Relaxed structures: Si0.0625Ge0.9375/Si0.625Ge0.375 on Si0.375Ge0.625(001)

Each layer is strained to the substrate's lattice, and an alloy is one quasirandom cell.

A superlattice of the two layers (Ge61Si35), relaxed in r2SCAN:
96
Lattice="7.8743 0 0 0 7.8743 0 0 0 33.4443" pbc="T T T"
Ge 0.038 0.006 0.709
Ge 3.899 0.007 0.699
Ge 0.005 3.931 0.677
Ge 3.932 3.93 0.665
Si 1.971 0.006 2.12
Ge 5.903 0.001 2.102
Ge 1.972 3.93 2.11
Ge 5.903 3.936 2.1
Ge 1.97 1.942 3.521
Ge 5.905 1.968 3.534
Ge 1.97 5.931 3.512
Ge 5.905 5.906 3.533
Ge 0.004 1.965 4.958
Ge 3.934 1.965 4.958
Ge 0.005 5.909 4.962
Ge 3.932 5.909 4.957
Ge 0 0.006 6.398
Ge 3.938 0 6.39
Ge 0.004 3.932 6.393
Ge 3.934 3.937 6.384
Ge 1.974 0.006 7.822
Ge 5.901 0.006 7.823
Ge 1.974 3.932 7.823
Ge 5.901 3.933 7.823
Ge 1.97 5.906 9.242
Ge 5.905 5.91 9.246
Ge 1.998 1.969 9.266
Ge 5.877 1.965 9.271
Ge 0.003 1.964 10.671
Si 3.935 1.965 10.675
Ge 0.003 5.91 10.67
Ge 3.935 5.911 10.674
Ge 0.026 0 12.11
Ge 3.912 0.028 12.093
Ge 0 3.938 12.09
Ge 3.938 3.91 12.071
Si 1.97 0.004 13.5
Ge 5.905 0.006 13.514
Ge 1.971 3.933 13.51
Ge 5.904 3.932 13.514
Ge 1.961 1.935 14.908
Ge 1.966 5.939 14.905
Ge 5.91 5.907 14.941
Ge 5.914 1.968 14.952
Ge 3.922 1.959 16.343
Ge 3.928 5.916 16.347
Ge 0.016 1.961 16.377
Ge 0.011 5.914 16.375
Si 0.037 3.935 17.742
Si 0.004 0.003 17.772
Ge 3.934 0.003 17.791
Ge 3.899 3.935 17.759
Si 1.933 0.002 19.136
Si 5.942 0.023 19.123
Si 1.932 3.935 19.143
Ge 5.942 3.912 19.111
Si 5.923 1.945 20.493
Si 1.951 1.962 20.477
Si 1.95 5.912 20.468
Ge 5.923 5.93 20.503
Si 0.002 1.96 21.848
Si 3.935 1.959 21.784
Si 3.899 5.913 21.804
Si 0.038 5.911 21.863
Ge 3.928 0.003 23.187
Si 0.029 3.938 23.173
Ge 3.906 3.932 23.159
Si 0.007 7.871 23.2
Si 1.943 3.913 24.55
Ge 5.931 3.969 24.545
Si 5.929 7.844 24.547
Si 1.942 0.024 24.551
Ge 5.922 1.942 25.913
Si 1.951 1.964 25.887
Ge 1.979 5.91 25.909
Si 5.896 5.932 25.936
Ge 0.039 1.962 27.333
Ge 3.899 1.96 27.271
Si 3.955 5.915 27.279
Ge 7.855 5.914 27.34
Si 0.009 0.004 28.728
Si 0.027 3.935 28.701
Ge 3.909 3.961 28.669
Ge 3.929 7.851 28.698
Si 5.928 0.026 30.051
Si 1.947 3.947 30.068
Ge 5.928 3.91 30.059
Si 1.947 7.865 30.078
Si 5.908 1.937 31.433
Si 1.966 1.969 31.396
Si 1.961 5.905 31.417
Ge 5.913 5.938 31.437
Si 0.01 1.959 32.747
Si 3.927 1.958 32.737
Si 0.032 5.914 32.779
Si 3.905 5.914 32.761
